Relaxed crystal structures

K4Na2Si6O15 (C2/c), relaxed in r2SCAN:
{"group": "C2/c", "cell": {"a": 19.759, "b": 7.329, "c": 12.685, "beta": 117.91}, "sites": [["K", "8f", 0.0634, 0.1257, 0.1686], ["K", "8f", 0.2479, 0.3167, 0.1634], ["Na", "8f", 0.0813, 0.4121, 0.5904], ["Si", "8f", 0.0665, 0.2463, 0.887], ["Si", "8f", 0.1507, 0.1076, 0.5007], ["Si", "8f", 0.1746, 0.4531, 0.3856], ["O", "4e", 0, 0.7249, 0.25], ["O", "8f", 0.0422, 0.3157, 0.9815], ["O", "8f", 0.0867, 0.0254, 0.8961], ["O", "8f", 0.1321, 0.3089, 0.435], ["O", "8f", 0.1441, 0.1144, 0.6194], ["O", "8f", 0.1457, 0.3434, 0.9021], ["O", "8f", 0.1596, 0.4164, 0.2545], ["O", "8f", 0.234, 0.04, 0.5144]]}

Na2ZrSiO5 (P21/c), relaxed in r2SCAN:
{"group": "P2_1/c", "cell": {"a": 13.918, "b": 5.462, "c": 13.692, "beta": 119.75}, "sites": [["Na", "4e", 0.0771, 0.234, 0.4294], ["Na", "4e", 0.1794, 0.7387, 0.8509], ["Na", "4e", 0.3198, 0.2448, 0.6702], ["Na", "4e", 0.4211, 0.7347, 0.8522], ["Zr", "4e", 0.0649, 0.2354, 0.6924], ["Zr", "4e", 0.435, 0.7379, 0.1279], ["Si", "4e", 0.1592, 0.7195, 0.592], ["Si", "4e", 0.3403, 0.223, 0.9319], ["O", "4e", 0.002, 0.5248, 0.7321], ["O", "4e", 0.0901, 0.6996, 0.9599], ["O", "4e", 0.123, 0.6028, 0.1633], ["O", "4e", 0.1348, 0.0699, 0.1047], ["O", "4e", 0.2091, 0.2229, 0.3483], ["O", "4e", 0.2918, 0.7513, 0.1416], ["O", "4e", 0.3579, 0.5674, 0.4684], ["O", "4e", 0.3824, 0.1005, 0.5407], ["O", "4e", 0.4104, 0.2124, 0.3687], ["O", "4e", 0.493, 0.0326, 0.2278]]}

Na2ZrGeO5 (P21/c), relaxed in r2SCAN:
{"group": "P2_1/c", "cell": {"a": 14.186, "b": 5.548, "c": 13.877, "beta": 119.51}, "sites": [["Na", "4e", 0.0769, 0.269, 0.4267], ["Na", "4e", 0.179, 0.7313, 0.3499], ["Na", "4e", 0.3221, 0.2554, 0.1717], ["Na", "4e", 0.4223, 0.731, 0.3524], ["Zr", "4e", 0.0624, 0.2323, 0.1934], ["Zr", "4e", 0.4362, 0.7366, 0.6316], ["Ge", "4e", 0.1583, 0.7125, 0.0922], ["Ge", "4e", 0.3399, 0.22, 0.4328], ["O", "4e", 0.0023, 0.5241, 0.2307], ["O", "4e", 0.0904, 0.6902, 0.4543], ["O", "4e", 0.1213, 0.6026, 0.6693], ["O", "4e", 0.1301, 0.0943, 0.6011], ["O", "4e", 0.2023, 0.2169, 0.847], ["O", "4e", 0.2988, 0.7714, 0.6492], ["O", "4e", 0.3588, 0.5887, 0.9685], ["O", "4e", 0.3826, 0.0989, 0.0492], ["O", "4e", 0.4127, 0.201, 0.8659], ["O", "4e", 0.496, 0.0329, 0.7266]]}

Na2Ca3Si3O10 (C2/c), relaxed in PBE0:
{"group": "C2/c", "cell": {"a": 16.383, "b": 5.141, "c": 11.337, "beta": 93.63}, "sites": [["Na", "8f", 0.0457, 0.2296, 0.9659], ["Ca", "4c", 0.25, 0.25, 0], ["Ca", "8f", 0.1524, 0.2347, 0.7066], ["Si", "4e", 0, 0.2023, 0.25], ["Si", "8f", 0.1514, 0.3119, 0.3958], ["O", "8f", 0.0424, 0.0353, 0.1512], ["O", "8f", 0.0679, 0.4117, 0.3136], ["O", "8f", 0.1424, 0.4382, 0.5253], ["O", "8f", 0.1562, 0.0003, 0.3905], ["O", "8f", 0.2263, 0.4638, 0.3373]]}

CsNaSi2O5 (Pna21), relaxed in r2SCAN:
{"group": "Pna2_1", "cell": {"a": 17.175, "b": 4.923, "c": 13.379}, "sites": [["Cs", "4a", 0.0172, 0.2439, 0], ["Cs", "4a", 0.2336, 0.7337, 0.3617], ["Na", "4a", 0.0959, 0.2453, 0.2688], ["Na", "4a", 0.1543, 0.739, 0.092], ["Si", "4a", 0.0255, 0.2753, 0.7198], ["Si", "4a", 0.1045, 0.7686, 0.8161], ["Si", "4a", 0.1452, 0.2224, 0.5445], ["Si", "4a", 0.2243, 0.7166, 0.641], ["O", "4a", 0.034, 0.5852, 0.7659], ["O", "4a", 0.063, 0.8078, 0.2154], ["O", "4a", 0.0655, 0.2833, 0.6085], ["O", "4a", 0.0805, 0.0854, 0.7916], ["O", "4a", 0.1171, 0.723, 0.931], ["O", "4a", 0.1325, 0.2673, 0.4296], ["O", "4a", 0.1691, 0.9057, 0.5692], ["O", "4a", 0.1874, 0.3013, 0.1452], ["O", "4a", 0.1844, 0.7084, 0.7523], ["O", "4a", 0.2159, 0.4067, 0.5944]]}

Na2Si2O5 (Pna21), relaxed in r2SCAN:
{"group": "Pna2_1", "cell": {"a": 8.124, "b": 11.905, "c": 4.813}, "sites": [["Na", "4a", 0.0649, 0.2264, 0], ["Na", "4a", 0.1881, 0.6911, 0.0249], ["Si", "4a", 0.0525, 0.932, 0.9509], ["Si", "4a", 0.1084, 0.5256, 0.5682], ["O", "4a", 0.0285, 0.1858, 0.5158], ["O", "4a", 0.0285, 0.9618, 0.6193], ["O", "4a", 0.0571, 0.5139, 0.8981], ["O", "4a", 0.165, 0.6506, 0.5063], ["O", "4a", 0.249, 0.4293, 0.5112]]}

KNaSi2O5 (P21/c), relaxed in r2SCAN:
{"group": "P2_1/c", "cell": {"a": 4.842, "b": 13.576, "c": 7.419, "beta": 91.31}, "sites": [["K", "4e", 0.2001, 0.2009, 0.2868], ["Na", "4e", 0.277, 0.5939, 0.9749], ["Si", "4e", 0.1951, 0.0488, 0.7824], ["Si", "4e", 0.2983, 0.6305, 0.5138], ["O", "4e", 0.1297, 0.5694, 0.6683], ["O", "4e", 0.2197, 0.7416, 0.4913], ["O", "4e", 0.2495, 0.0743, 0.5793], ["O", "4e", 0.2518, 0.5695, 0.3213], ["O", "4e", 0.3731, 0.1146, 0.9305]]}
